Relaxed point defects in AlGa2N3 (Cmc21)

Each is one defect in a periodic cell, named by the atoms that it adds and removes. Nearby atoms may have rearranged, and its site needn't be the most stable one. Unless it was free, the lattice is the bulk crystal's, which may come from another functional.

One N vacancy (Al12Ga24N35, charge +3), loosely relaxed in r2SCAN:
71
Lattice="9.4686 0 0 0 0 10.2459 4.7343 -8.1965 5.123" pbc="T T T"
N 1.541 -0.948 1.943
N 4.722 -0.877 1.883
N 7.928 -0.935 1.955
Ga 6.329 -1.86 2.568
Al 9.448 -1.866 2.567
Ga 3.165 -1.843 2.577
N 4.735 -4.603 4.455
N 7.927 -4.513 4.514
N 11.004 -4.532 4.518
N 9.468 -1.87 4.45
N 3.198 -1.807 4.515
N 6.275 -1.796 4.513
Ga 7.891 -6.38 4.657
Al 4.726 -6.357 5.102
Ga 11.047 -6.371 5.096
Ga 3.163 -3.658 5.123
Ga 6.284 -3.645 5.106
Al 9.48 -3.631 5.11
Ga 1.578 -0.959 5.131
Al 4.727 -0.936 5.138
Ga 7.902 -0.918 5.127
N 4.733 -6.312 7.004
N 9.48 -3.587 7.009
N 4.725 -0.871 7.01
N 10.999 -6.377 7.061
N 3.194 -3.671 7.077
N 6.258 -3.662 7.068
N 1.55 -0.938 7.069
N 7.93 -0.934 7.079
Ga 12.629 -7.289 7.684
Al 4.721 -4.552 7.701
Ga 11.051 -4.532 7.702
Ga 3.167 -1.826 7.688
Ga 6.289 -1.765 7.691
Al 9.484 -1.789 7.686
Ga 5.987 -7.455 7.8
Al 9.797 -7.498 7.818
Ga 7.893 -4.171 7.802
N 6.273 -7.264 9.648
N 9.471 -7.338 9.595
N 12.666 -7.263 9.629
N 4.733 -4.601 9.577
N 11.012 -4.529 9.64
N 9.467 -1.872 9.571
N 3.197 -1.797 9.639
N 6.272 -1.798 9.64
N 7.933 -4.53 9.65
Ga 7.904 -6.383 10.241
Ga 1.574 -0.937 10.225
Al 4.728 -0.91 10.234
Ga 7.901 -0.918 10.242
Ga 11.068 -6.355 10.271
Al 4.711 -6.343 10.263
Ga 3.167 -3.643 10.25
Ga 6.268 -3.638 10.258
Al 9.5 -3.622 10.258
N 4.724 -6.327 12.138
N 9.476 -3.602 12.135
N 7.929 -6.401 12.212
N 11.015 -6.397 12.203
N 3.193 -3.667 12.199
N 6.263 -3.677 12.199
Ga 6.268 -7.295 12.75
Al 9.495 -7.312 12.76
Ga 12.634 -7.281 12.815
Al 4.72 -4.569 12.813
Ga 11.047 -4.551 12.813
Ga 7.901 -4.52 12.756
N 9.484 -7.343 14.683
N 6.257 -7.277 14.754
N 12.664 -7.265 14.77

One N vacancy (Al12Ga24N35, charge -3), loosely relaxed in r2SCAN:
71
Lattice="9.4686 0 0 0 0 10.2459 4.7343 -8.1965 5.123" pbc="T T T"
N 1.472 -1.037 1.936
N 4.713 -0.824 1.878
N 7.906 -0.946 1.953
Ga 3.142 -1.772 2.535
Al 9.432 -1.86 2.566
Ga 6.256 -1.779 2.559
N 4.739 -4.605 4.469
N 7.94 -4.535 4.488
N 11.013 -4.532 4.511
N 9.444 -1.879 4.452
N 3.179 -1.807 4.508
N 6.263 -1.804 4.52
Al 4.776 -6.378 5.136
Ga 11.014 -6.398 5.125
Ga 3.17 -3.656 5.132
Ga 6.343 -3.677 5.137
Al 9.457 -3.648 5.134
Ga 1.546 -0.926 5.138
Al 4.717 -0.888 5.079
Ga 7.89 -0.912 5.119
Ga 8.018 -6.46 5.293
N 4.785 -6.363 7.023
N 9.543 -3.491 6.991
N 4.745 -0.893 6.969
N 10.978 -6.41 7.073
N 3.232 -3.689 7.088
N 6.335 -3.712 7.093
N 1.559 -0.925 7.096
N 7.929 -0.915 7.081
Al 9.136 -7.098 7.567
Ga 6.532 -7.302 7.7
Ga 12.633 -7.274 7.663
Ga 8.046 -4.751 7.71
Al 4.788 -4.606 7.684
Ga 11.01 -4.555 7.658
Ga 6.317 -1.854 7.676
Ga 3.177 -1.826 7.679
Al 9.483 -1.802 7.692
N 9.442 -7.331 9.547
N 12.643 -7.259 9.63
N 4.725 -4.606 9.582
N 10.998 -4.508 9.631
N 9.466 -1.851 9.576
N 3.204 -1.796 9.633
N 6.263 -1.801 9.635
N 6.198 -7.294 9.75
N 7.916 -4.451 9.755
Ga 7.86 -6.36 10.169
Ga 10.996 -6.38 10.186
Ga 3.161 -3.643 10.242
Al 4.733 -0.865 10.234
Ga 7.893 -0.916 10.243
Al 4.702 -6.368 10.262
Ga 6.291 -3.636 10.267
Al 9.463 -3.606 10.264
Ga 1.575 -0.884 10.257
N 7.933 -6.401 12.16
N 11.013 -6.382 12.151
N 4.709 -6.304 12.153
N 3.196 -3.663 12.203
N 6.241 -3.652 12.227
N 9.462 -3.612 12.151
Al 9.478 -7.306 12.729
Ga 6.317 -7.26 12.793
Ga 12.618 -7.263 12.817
Al 4.722 -4.555 12.827
Ga 7.886 -4.567 12.802
Ga 11.033 -4.544 12.801
N 9.582 -7.391 14.553
N 6.279 -7.258 14.721
N 12.682 -7.253 14.773

One N vacancy (Al12Ga24N35, charge +1), loosely relaxed in r2SCAN:
71
Lattice="9.4686 0 0 0 0 10.2459 4.7343 -8.1965 5.123" pbc="T T T"
N 1.549 -0.919 1.949
N 4.724 -0.863 1.884
N 7.929 -0.93 1.951
Ga 3.163 -1.825 2.565
Ga 6.314 -1.825 2.56
Al 9.467 -1.828 2.558
N 4.731 -4.601 4.444
N 9.468 -1.869 4.447
N 7.924 -4.53 4.53
N 11.003 -4.528 4.51
N 3.198 -1.798 4.516
N 6.272 -1.795 4.513
Al 4.724 -6.357 5.112
Ga 7.886 -6.376 5.095
Ga 11.044 -6.373 5.11
Ga 3.163 -3.65 5.115
Ga 6.287 -3.644 5.113
Al 9.472 -3.628 5.115
Ga 1.569 -0.922 5.115
Al 4.732 -0.908 5.127
Ga 7.902 -0.919 5.122
N 4.737 -6.314 7.005
N 9.459 -3.614 7.009
N 4.737 -0.864 7.019
N 11.004 -6.389 7.07
N 3.191 -3.664 7.071
N 6.267 -3.678 7.071
N 1.532 -0.935 7.076
N 7.929 -0.937 7.075
Al 9.56 -7.353 7.714
Ga 6.289 -7.271 7.672
Ga 12.646 -7.287 7.689
Al 4.723 -4.558 7.686
Ga 7.887 -4.551 7.67
Ga 11.041 -4.54 7.687
Ga 3.163 -1.814 7.68
Ga 6.309 -1.813 7.685
Al 9.461 -1.836 7.682
N 6.283 -7.255 9.621
N 9.463 -7.332 9.57
N 12.666 -7.262 9.639
N 4.731 -4.6 9.571
N 7.931 -4.549 9.619
N 11.008 -4.532 9.637
N 9.467 -1.873 9.572
N 3.195 -1.799 9.635
N 6.271 -1.799 9.639
Al 4.734 -6.358 10.239
Ga 6.298 -3.653 10.234
Ga 3.165 -3.648 10.242
Al 9.472 -3.635 10.236
Ga 1.568 -0.929 10.236
Al 4.729 -0.909 10.239
Ga 7.901 -0.918 10.241
Ga 7.9 -6.385 10.258
Ga 11.046 -6.375 10.251
N 4.737 -6.331 12.132
N 9.464 -3.593 12.129
N 7.929 -6.402 12.204
N 11.001 -6.402 12.205
N 3.194 -3.666 12.196
N 6.273 -3.668 12.193
Ga 6.299 -7.282 12.803
Al 9.466 -7.298 12.811
Ga 12.635 -7.282 12.802
Al 4.731 -4.568 12.799
Ga 7.901 -4.548 12.801
Ga 11.035 -4.546 12.8
N 9.457 -7.329 14.725
N 6.269 -7.263 14.778
N 12.663 -7.263 14.76

One N vacancy (Al12Ga24N35, charge -1), loosely relaxed in r2SCAN:
71
Lattice="9.4686 0 0 0 0 10.2459 4.7343 -8.1965 5.123" pbc="T T T"
N 1.505 -1.034 1.937
N 4.715 -0.893 1.877
N 7.912 -0.938 1.955
Al 9.443 -1.857 2.543
Ga 6.288 -1.817 2.543
Ga 3.142 -1.833 2.561
N 4.739 -4.607 4.449
N 7.929 -4.406 4.405
N 9.466 -1.849 4.438
N 12.678 -7.248 4.549
N 11.002 -4.531 4.507
N 3.189 -1.807 4.53
N 6.255 -1.773 4.504
N 6.339 -7.222 4.575
Ga 11.022 -6.383 5.149
Ga 3.167 -3.662 5.12
Ga 6.297 -3.623 5.092
Al 9.476 -3.601 5.098
Al 4.72 -0.897 5.135
Ga 7.896 -0.909 5.114
Al 4.774 -6.366 5.164
Ga 7.953 -6.194 5.24
Ga 1.558 -0.924 5.156
N 6.267 -3.66 7.049
N 9.526 -3.529 6.984
N 4.73 -0.861 7.031
N 4.807 -6.373 7.052
N 10.926 -6.429 7.107
N 3.21 -3.698 7.077
N 1.553 -0.921 7.117
N 7.929 -0.919 7.074
Ga 7.944 -4.641 7.446
Al 9.303 -7.349 7.721
Ga 12.643 -7.281 7.691
Al 4.761 -4.604 7.679
Ga 11.027 -4.559 7.673
Ga 3.167 -1.839 7.69
Ga 6.311 -1.818 7.675
Al 9.472 -1.807 7.685
Ga 6.535 -7.382 7.765
N 7.937 -4.567 9.508
N 9.465 -7.334 9.608
N 12.652 -7.253 9.649
N 4.727 -4.615 9.571
N 11.012 -4.533 9.63
N 9.464 -1.854 9.565
N 3.2 -1.81 9.639
N 6.272 -1.788 9.626
N 6.228 -7.29 9.744
Ga 7.872 -6.394 10.223
Ga 11.025 -6.384 10.249
Ga 3.167 -3.654 10.246
Ga 6.314 -3.665 10.175
Al 9.458 -3.639 10.182
Al 4.721 -0.893 10.24
Ga 7.9 -0.914 10.249
Al 4.719 -6.372 10.269
Ga 1.58 -0.907 10.258
N 6.252 -3.664 12.139
N 9.456 -3.605 12.077
N 7.931 -6.383 12.186
N 10.997 -6.405 12.215
N 4.731 -6.331 12.169
N 3.191 -3.691 12.202
Ga 7.886 -4.528 12.745
Ga 6.328 -7.258 12.843
Al 9.447 -7.284 12.824
Ga 12.63 -7.269 12.832
Al 4.734 -4.569 12.802
Ga 11.018 -4.549 12.792
N 9.445 -7.313 14.726

One N vacancy (Al12Ga24N35, charge +2, atomic moments summing to 0.5 μB), relaxed in r2SCAN:
71
Lattice="9.4686 0 0 0 0 10.2459 4.7343 -8.1965 5.123" pbc="T T T"
N 1.546 -0.936 1.946
N 4.723 -0.868 1.884
N 7.928 -0.933 1.953
Ga 3.165 -1.836 2.57
Ga 6.319 -1.835 2.565
Al 9.457 -1.844 2.564
N 4.733 -4.603 4.45
N 9.469 -1.87 4.45
N 7.926 -4.519 4.523
N 11.004 -4.53 4.514
N 3.198 -1.802 4.515
N 6.274 -1.796 4.514
Ga 7.89 -6.381 4.855
Al 4.722 -6.357 5.109
Ga 11.049 -6.37 5.106
Ga 3.164 -3.653 5.118
Ga 6.283 -3.643 5.11
Al 9.479 -3.628 5.113
Ga 1.574 -0.94 5.123
Al 4.731 -0.921 5.131
Ga 7.902 -0.918 5.125
N 4.732 -6.315 7.005
N 9.47 -3.602 7.009
N 4.733 -0.869 7.014
N 11.004 -6.384 7.066
N 3.193 -3.666 7.073
N 6.262 -3.671 7.069
N 1.539 -0.938 7.073
N 7.93 -0.934 7.077
Ga 6.151 -7.357 7.734
Ga 12.636 -7.293 7.691
Al 4.72 -4.555 7.693
Ga 11.048 -4.537 7.695
Ga 7.891 -4.376 7.738
Ga 3.166 -1.819 7.683
Ga 6.303 -1.792 7.688
Al 9.469 -1.815 7.686
Al 9.648 -7.405 7.757
N 6.278 -7.26 9.64
N 9.468 -7.335 9.585
N 12.666 -7.263 9.636
N 4.733 -4.601 9.574
N 7.931 -4.538 9.643
N 11.009 -4.53 9.639
N 9.467 -1.872 9.573
N 3.197 -1.798 9.636
N 6.273 -1.798 9.639
Ga 3.166 -3.647 10.246
Ga 6.281 -3.642 10.248
Al 9.485 -3.627 10.248
Ga 1.572 -0.938 10.231
Al 4.73 -0.912 10.238
Ga 7.901 -0.918 10.243
Al 4.721 -6.352 10.251
Ga 7.902 -6.385 10.252
Ga 11.056 -6.367 10.259
N 4.732 -6.329 12.135
N 9.469 -3.597 12.134
N 7.929 -6.4 12.209
N 11.008 -6.399 12.203
N 3.194 -3.668 12.197
N 6.268 -3.669 12.198
Ga 6.285 -7.289 12.774
Al 9.481 -7.306 12.781
Ga 12.635 -7.281 12.808
Al 4.727 -4.568 12.806
Ga 7.9 -4.533 12.778
Ga 11.041 -4.549 12.806
N 9.475 -7.338 14.701
N 6.26 -7.273 14.766
N 12.664 -7.265 14.765

One N vacancy (Al12Ga24N35, charge -2, atomic moments summing to 0.6 μB), loosely relaxed in r2SCAN:
71
Lattice="9.4686 0 0 0 0 10.2459 4.7343 -8.1965 5.123" pbc="T T T"
N 1.481 -1.038 1.935
N 4.704 -0.836 1.874
N 7.904 -0.942 1.955
Ga 3.139 -1.795 2.546
Al 9.432 -1.858 2.557
Ga 6.261 -1.788 2.551
N 9.452 -1.868 4.447
N 12.682 -7.253 4.535
N 4.74 -4.607 4.461
N 7.935 -4.483 4.455
N 11.01 -4.531 4.509
N 3.183 -1.806 4.517
N 6.257 -1.789 4.513
Ga 11.023 -6.389 5.135
Ga 3.171 -3.657 5.125
Ga 6.322 -3.653 5.115
Al 9.466 -3.629 5.119
Ga 1.55 -0.927 5.147
Al 4.716 -0.886 5.098
Ga 7.891 -0.911 5.116
Al 4.776 -6.375 5.151
Ga 7.999 -6.339 5.258
N 4.792 -6.37 7.038
N 9.539 -3.509 6.99
N 4.744 -0.881 6.993
N 10.956 -6.414 7.087
N 3.229 -3.691 7.082
N 6.319 -3.704 7.072
N 1.557 -0.925 7.106
N 7.93 -0.919 7.077
Al 9.191 -7.19 7.626
Ga 8.016 -4.7 7.597
Ga 6.523 -7.348 7.737
Ga 12.633 -7.276 7.675
Al 4.78 -4.608 7.683
Ga 11.027 -4.554 7.664
Ga 3.176 -1.83 7.684
Ga 6.319 -1.846 7.673
Al 9.479 -1.805 7.69
N 9.445 -7.325 9.563
N 12.645 -7.257 9.638
N 4.727 -4.61 9.578
N 11.005 -4.518 9.63
N 9.463 -1.854 9.572
N 3.203 -1.802 9.635
N 6.269 -1.799 9.629
N 7.925 -4.506 9.651
N 6.207 -7.292 9.753
Ga 7.86 -6.381 10.205
Ga 11.007 -6.381 10.209
Ga 6.303 -3.651 10.23
Ga 3.165 -3.647 10.244
Al 9.461 -3.623 10.231
Al 4.731 -0.881 10.233
Ga 7.896 -0.915 10.246
Al 4.707 -6.369 10.268
Ga 1.575 -0.898 10.256
N 9.456 -3.609 12.12
N 7.933 -6.394 12.176
N 11.007 -6.392 12.177
N 4.72 -6.317 12.163
N 3.194 -3.672 12.203
N 6.244 -3.652 12.191
Ga 6.323 -7.262 12.817
Al 9.468 -7.298 12.77
Ga 12.623 -7.267 12.821
Al 4.727 -4.56 12.817
Ga 7.884 -4.548 12.778
Ga 11.026 -4.545 12.797
N 9.523 -7.358 14.627
N 6.31 -7.244 14.768

One Ga vacancy (Al12Ga23N36, charge -3), loosely relaxed in r2SCAN:
71
Lattice="9.4686 0 0 0 0 10.2459 4.7343 -8.1965 5.123" pbc="T T T"
N 4.741 -0.871 1.89
N 1.534 -0.943 1.952
N 7.931 -0.939 1.955
Ga 3.165 -1.802 2.55
Ga 6.3 -1.829 2.564
Al 9.472 -1.839 2.56
N 4.723 -4.596 4.45
N 12.651 -7.242 4.537
N 11.009 -4.515 4.52
N 7.938 -4.362 4.473
N 3.201 -1.795 4.511
N 6.26 -1.781 4.517
N 9.491 -1.84 4.452
Al 4.761 -6.379 5.109
Ga 10.958 -6.399 5.107
Ga 3.166 -3.653 5.117
Ga 6.342 -3.685 5.106
Al 9.444 -3.633 5.11
Ga 1.575 -0.902 5.124
Al 4.737 -0.898 5.12
Ga 7.9 -0.927 5.115
N 4.723 -6.324 7.013
N 9.474 -3.58 7.012
N 4.728 -0.872 6.997
N 11.004 -6.396 7.086
N 3.196 -3.67 7.079
N 6.262 -3.66 7.078
N 1.542 -0.943 7.07
N 7.928 -0.929 7.083
N 7.934 -6.402 7.26
Ga 6.34 -7.257 7.635
Ga 7.9 -4.592 7.637
Al 9.44 -7.284 7.665
Ga 12.632 -7.275 7.668
Al 4.74 -4.572 7.675
Ga 11.025 -4.55 7.674
Ga 3.167 -1.81 7.686
Ga 6.291 -1.816 7.693
Al 9.473 -1.83 7.692
N 6.256 -7.268 9.644
N 9.496 -7.349 9.586
N 12.669 -7.264 9.632
N 4.73 -4.612 9.568
N 7.936 -4.518 9.644
N 11.009 -4.532 9.636
N 9.46 -1.894 9.574
N 3.203 -1.812 9.64
N 6.279 -1.833 9.648
Al 4.738 -6.374 10.246
Ga 7.903 -6.383 10.201
Ga 11.039 -6.39 10.244
Ga 6.316 -3.665 10.248
Ga 3.168 -3.646 10.242
Al 9.461 -3.636 10.247
Ga 1.578 -0.864 10.227
Al 4.738 -0.864 10.229
Ga 7.901 -0.906 10.231
N 4.726 -6.32 12.126
N 9.477 -3.595 12.128
N 7.935 -6.403 12.168
N 11.012 -6.389 12.185
N 3.196 -3.666 12.201
N 6.261 -3.677 12.194
Al 9.462 -7.296 12.841
Ga 12.633 -7.267 12.836
Al 4.735 -4.572 12.809
Ga 11.028 -4.549 12.812
Ga 6.325 -7.271 12.87
Ga 7.9 -4.577 12.872
N 9.614 -7.432 14.624
N 6.141 -7.334 14.717

One Ga vacancy (Al12Ga23N36, charge -2, atomic moments summing to 0.7 μB), loosely relaxed in r2SCAN:
71
Lattice="9.4686 0 0 0 0 10.2459 4.7343 -8.1965 5.123" pbc="T T T"
N 4.741 -0.872 1.894
N 1.531 -0.944 1.958
N 7.931 -0.939 1.955
Ga 3.166 -1.803 2.558
Ga 6.302 -1.83 2.566
Al 9.468 -1.844 2.565
N 4.724 -4.589 4.451
N 11.012 -4.515 4.519
N 7.932 -4.387 4.466
N 3.199 -1.791 4.517
N 6.26 -1.784 4.518
N 9.489 -1.849 4.456
Ga 10.985 -6.376 5.121
Al 4.741 -6.344 5.134
Ga 6.34 -3.679 5.108
Ga 3.165 -3.644 5.122
Al 9.442 -3.642 5.111
Ga 1.571 -0.905 5.126
Al 4.736 -0.895 5.121
Ga 7.9 -0.929 5.115
N 4.722 -6.324 7.022
N 9.472 -3.586 7.01
N 4.73 -0.867 7.003
N 11.007 -6.398 7.084
N 3.195 -3.667 7.082
N 6.263 -3.662 7.076
N 1.541 -0.937 7.079
N 7.93 -0.931 7.079
N 7.925 -6.416 7.233
Ga 7.897 -4.593 7.63
Ga 6.329 -7.266 7.654
Al 9.444 -7.29 7.666
Ga 12.631 -7.28 7.679
Al 4.739 -4.567 7.681
Ga 11.026 -4.549 7.677
Ga 3.168 -1.81 7.684
Ga 6.296 -1.819 7.684
Al 9.47 -1.834 7.685
N 6.257 -7.266 9.65
N 9.493 -7.343 9.581
N 12.669 -7.265 9.638
N 4.728 -4.608 9.572
N 7.935 -4.52 9.634
N 11.011 -4.529 9.636
N 9.465 -1.884 9.572
N 3.204 -1.805 9.641
N 6.28 -1.822 9.641
Al 4.736 -6.37 10.247
Ga 7.903 -6.382 10.202
Ga 11.04 -6.386 10.24
Ga 6.313 -3.664 10.242
Ga 3.167 -3.647 10.247
Al 9.463 -3.636 10.241
Ga 1.58 -0.904 10.248
Al 4.738 -0.885 10.246
Ga 7.9 -0.916 10.238
N 4.73 -6.318 12.133
N 9.477 -3.595 12.123
N 7.937 -6.398 12.175
N 11.016 -6.387 12.186
N 3.195 -3.662 12.203
N 6.263 -3.674 12.189
Ga 6.327 -7.264 12.829
Al 9.468 -7.291 12.816
Ga 12.635 -7.273 12.816
Al 4.736 -4.564 12.808
Ga 11.03 -4.545 12.81
Ga 7.901 -4.563 12.857
N 9.632 -7.426 14.63
N 6.111 -7.349 14.71
N 12.667 -7.256 14.769

One Al vacancy (Al11Ga24N36, charge -3), relaxed in r2SCAN:
71
Lattice="9.4686 0 0 0 0 10.2459 4.7343 -8.1965 5.123" pbc="T T T"
N 1.542 -0.949 1.949
N 4.735 -0.87 1.885
N 7.925 -0.949 1.951
Al 9.469 -1.826 2.547
Ga 3.162 -1.827 2.565
Ga 6.306 -1.829 2.568
N 4.738 -4.395 4.363
N 9.47 -1.87 4.44
N 7.941 -4.52 4.517
N 11.003 -4.52 4.517
N 3.183 -1.773 4.519
N 6.291 -1.773 4.521
Ga 7.862 -6.4 5.103
Ga 11.087 -6.4 5.103
Ga 3.21 -3.682 5.105
Ga 6.265 -3.683 5.106
Al 9.471 -3.632 5.116
Ga 1.57 -0.909 5.12
Al 4.737 -0.907 5.113
Ga 7.904 -0.908 5.121
N 9.47 -3.596 7.009
N 4.737 -0.855 7.009
N 7.939 -6.4 7.076
N 10.999 -6.4 7.077
N 3.195 -3.659 7.079
N 6.277 -3.659 7.08
N 1.531 -0.944 7.064
N 7.942 -0.943 7.065
N 4.734 -6.324 7.224
Ga 6.269 -7.264 7.638
Ga 12.669 -7.264 7.641
Al 9.469 -7.299 7.668
Al 4.736 -4.59 7.671
Ga 7.893 -4.556 7.67
Ga 11.047 -4.556 7.669
Ga 3.16 -1.811 7.683
Ga 6.315 -1.811 7.684
Al 9.471 -1.832 7.683
N 6.293 -7.27 9.645
N 9.471 -7.339 9.562
N 12.65 -7.27 9.646
N 4.738 -4.58 9.587
N 7.94 -4.537 9.631
N 11.003 -4.537 9.63
N 9.472 -1.889 9.569
N 3.211 -1.823 9.634
N 6.266 -1.822 9.634
Al 4.737 -6.364 10.193
Ga 7.9 -6.393 10.242
Ga 11.042 -6.393 10.243
Ga 3.171 -3.652 10.237
Ga 6.304 -3.651 10.237
Al 9.471 -3.632 10.24
Ga 1.566 -0.875 10.224
Al 4.737 -0.896 10.229
Ga 7.909 -0.874 10.226
N 4.736 -6.321 12.095
N 9.469 -3.594 12.132
N 7.942 -6.392 12.185
N 10.997 -6.392 12.186
N 3.184 -3.67 12.179
N 6.286 -3.67 12.178
Al 9.47 -7.29 12.823
Al 4.735 -4.573 12.823
Ga 7.896 -4.553 12.81
Ga 11.042 -4.553 12.81
Ga 6.282 -7.267 12.854
Ga 12.659 -7.266 12.855
N 6.402 -7.34 14.707
N 9.475 -7.329 14.703
N 12.551 -7.337 14.71

One Al vacancy (Al11Ga24N36, charge -2, atomic moments summing to 0.7 μB), relaxed in r2SCAN:
71
Lattice="9.4686 0 0 0 0 10.2459 4.7343 -8.1965 5.123" pbc="T T T"
N 4.735 -0.867 1.888
N 1.543 -0.947 1.955
N 7.924 -0.948 1.956
Ga 3.167 -1.827 2.567
Ga 6.303 -1.829 2.57
Al 9.468 -1.826 2.556
N 4.742 -4.431 4.366
N 9.471 -1.866 4.447
N 7.942 -4.514 4.517
N 11.005 -4.515 4.517
N 3.187 -1.781 4.521
N 6.289 -1.778 4.521
Ga 7.882 -6.365 5.125
Ga 11.067 -6.368 5.126
Ga 3.213 -3.683 5.106
Ga 6.266 -3.68 5.107
Al 9.473 -3.625 5.12
Ga 1.573 -0.911 5.12
Al 4.737 -0.907 5.115
Ga 7.902 -0.908 5.121
N 9.47 -3.596 7.012
N 4.737 -0.854 7.01
N 7.937 -6.4 7.08
N 10.999 -6.399 7.082
N 3.196 -3.662 7.076
N 6.276 -3.661 7.077
N 1.534 -0.942 7.07
N 7.94 -0.939 7.07
N 4.733 -6.337 7.192
Ga 6.271 -7.268 7.652
Al 9.469 -7.299 7.677
Ga 12.665 -7.269 7.652
Al 4.736 -4.594 7.66
Ga 7.893 -4.551 7.675
Ga 11.047 -4.551 7.675
Ga 3.165 -1.816 7.676
Ga 6.311 -1.815 7.678
Al 9.47 -1.833 7.682
N 6.294 -7.269 9.646
N 9.471 -7.338 9.568
N 12.65 -7.268 9.647
N 4.736 -4.58 9.577
N 7.94 -4.533 9.633
N 11.003 -4.533 9.632
N 9.47 -1.883 9.571
N 3.208 -1.811 9.632
N 6.264 -1.814 9.632
Al 4.736 -6.362 10.189
Ga 7.903 -6.388 10.24
Ga 11.041 -6.389 10.24
Ga 3.17 -3.652 10.235
Ga 6.302 -3.653 10.234
Al 9.471 -3.634 10.244
Ga 1.563 -0.911 10.246
Al 4.737 -0.898 10.238
Ga 7.905 -0.91 10.246
N 4.736 -6.321 12.096
N 9.47 -3.59 12.135
N 7.941 -6.389 12.189
N 10.999 -6.389 12.19
N 3.187 -3.668 12.177
N 6.284 -3.668 12.176
Ga 6.285 -7.266 12.806
Al 9.471 -7.291 12.812
Ga 12.655 -7.264 12.813
Al 4.737 -4.567 12.814
Ga 7.897 -4.545 12.808
Ga 11.043 -4.545 12.809
N 6.44 -7.357 14.689
N 12.511 -7.356 14.696
N 9.472 -7.328 14.7

One interstitial N atom (Al12Ga24N37, charge +1, atomic moments summing to 1.4 μB), loosely relaxed in r2SCAN:
73
Lattice="9.4686 0 0 0 0 10.2459 4.7343 -8.1965 5.123" pbc="T T T"
N 4.735 -0.857 1.891
N 1.572 -0.98 1.957
N 7.877 -1.032 1.958
Ga 6.264 -1.87 2.567
Ga 3.197 -1.847 2.569
Al 9.467 -1.847 2.563
N 4.742 -4.584 4.426
N 9.476 -1.86 4.45
N 7.937 -4.513 4.528
N 11.022 -4.517 4.526
N 3.209 -1.785 4.52
N 6.274 -1.782 4.515
Al 4.748 -6.375 4.927
Ga 7.913 -6.364 5.107
Ga 11.043 -6.371 5.103
Ga 3.181 -3.634 5.12
Ga 6.312 -3.626 5.129
Al 9.481 -3.621 5.127
Ga 1.573 -0.925 5.127
Al 4.743 -0.88 5.123
Ga 7.912 -0.926 5.132
N 4.569 -6.978 6.865
N 5.158 -5.845 6.946
N 9.493 -3.584 7.016
N 4.741 -0.828 7.011
N 7.966 -6.379 7.069
N 11.011 -6.388 7.071
N 3.206 -3.615 7.079
N 6.345 -3.519 7.084
N 1.541 -0.916 7.069
N 7.97 -0.892 7.07
Al 9.479 -7.29 7.675
Ga 7.912 -4.51 7.685
Ga 11.059 -4.527 7.691
Ga 3.163 -1.755 7.683
Al 9.483 -1.82 7.688
Ga 6.343 -1.707 7.691
Ga 12.405 -7.468 7.77
Ga 6.517 -7.407 7.755
Al 4.795 -4.232 7.77
N 6.284 -7.252 9.634
N 9.475 -7.318 9.561
N 12.66 -7.253 9.642
N 4.745 -4.56 9.586
N 7.941 -4.513 9.638
N 11.018 -4.514 9.639
N 9.476 -1.853 9.581
N 3.207 -1.781 9.636
N 6.279 -1.774 9.641
Al 4.741 -6.341 10.216
Al 9.479 -3.617 10.245
Ga 1.579 -0.912 10.241
Al 4.742 -0.882 10.244
Ga 7.905 -0.907 10.247
Ga 7.922 -6.354 10.25
Ga 11.025 -6.355 10.253
Ga 3.159 -3.624 10.255
Ga 6.334 -3.621 10.259
N 4.745 -6.318 12.11
N 9.478 -3.596 12.136
N 7.94 -6.379 12.193
N 11.007 -6.379 12.195
N 3.202 -3.673 12.197
N 6.272 -3.69 12.198
Ga 6.322 -7.269 12.771
Al 9.473 -7.273 12.804
Ga 12.636 -7.254 12.765
Al 4.737 -4.565 12.778
Ga 7.91 -4.537 12.814
Ga 11.042 -4.537 12.812
N 6.302 -7.263 14.729
N 9.475 -7.318 14.694
N 12.652 -7.255 14.717

One interstitial N atom (Al12Ga24N37, charge +3), loosely relaxed in r2SCAN:
73
Lattice="9.4686 0 0 0 0 10.2459 4.7343 -8.1965 5.123" pbc="T T T"
N 1.551 -0.977 1.949
N 7.917 -0.975 1.947
N 4.734 -0.86 1.893
Ga 3.206 -1.868 2.561
Ga 6.26 -1.872 2.562
Al 9.469 -1.863 2.576
N 4.736 -4.515 4.356
N 7.929 -4.529 4.522
N 11.012 -4.529 4.521
N 9.471 -1.876 4.457
N 3.196 -1.785 4.509
N 6.277 -1.786 4.51
Al 4.734 -6.316 4.596
Ga 7.904 -6.373 5.102
Ga 11.035 -6.374 5.1
Ga 3.158 -3.635 5.09
Ga 6.314 -3.635 5.092
Al 9.47 -3.642 5.128
Al 4.736 -0.89 5.119
Ga 1.561 -0.966 5.154
Ga 7.913 -0.966 5.153
N 4.728 -5.943 6.674
N 9.467 -3.604 7.017
N 4.734 -0.853 7.011
N 7.928 -6.395 7.071
N 11.005 -6.394 7.07
N 3.172 -3.638 7.057
N 6.294 -3.641 7.058
N 1.527 -0.943 7.086
N 7.943 -0.942 7.083
N 4.735 -6.852 7.382
Al 9.467 -7.287 7.671
Ga 7.911 -4.539 7.695
Ga 11.025 -4.539 7.694
Ga 3.154 -1.754 7.69
Ga 6.315 -1.754 7.689
Al 9.468 -1.849 7.701
Al 4.732 -4.172 7.81
Ga 6.672 -7.526 7.875
Ga 12.259 -7.527 7.874
N 9.471 -7.326 9.56
N 4.736 -4.595 9.584
N 7.94 -4.525 9.635
N 11.002 -4.524 9.633
N 9.47 -1.862 9.586
N 3.198 -1.788 9.632
N 6.275 -1.789 9.633
N 6.294 -7.269 9.701
N 12.647 -7.269 9.699
Ga 3.13 -3.63 10.244
Ga 6.342 -3.631 10.245
Ga 1.564 -0.917 10.226
Al 4.735 -0.893 10.243
Ga 7.907 -0.916 10.225
Al 4.735 -6.356 10.262
Ga 7.942 -6.346 10.278
Ga 11 -6.345 10.275
Al 9.47 -3.622 10.252
N 9.469 -3.599 12.139
N 7.943 -6.391 12.207
N 10.992 -6.392 12.206
N 4.733 -6.325 12.167
N 3.176 -3.672 12.174
N 6.291 -3.676 12.173
Ga 6.341 -7.292 12.749
Ga 12.594 -7.293 12.749
Al 4.734 -4.518 12.721
Al 9.468 -7.293 12.822
Ga 7.912 -4.547 12.815
Ga 11.025 -4.547 12.814
N 6.286 -7.261 14.736
N 9.469 -7.329 14.708
N 12.652 -7.262 14.735
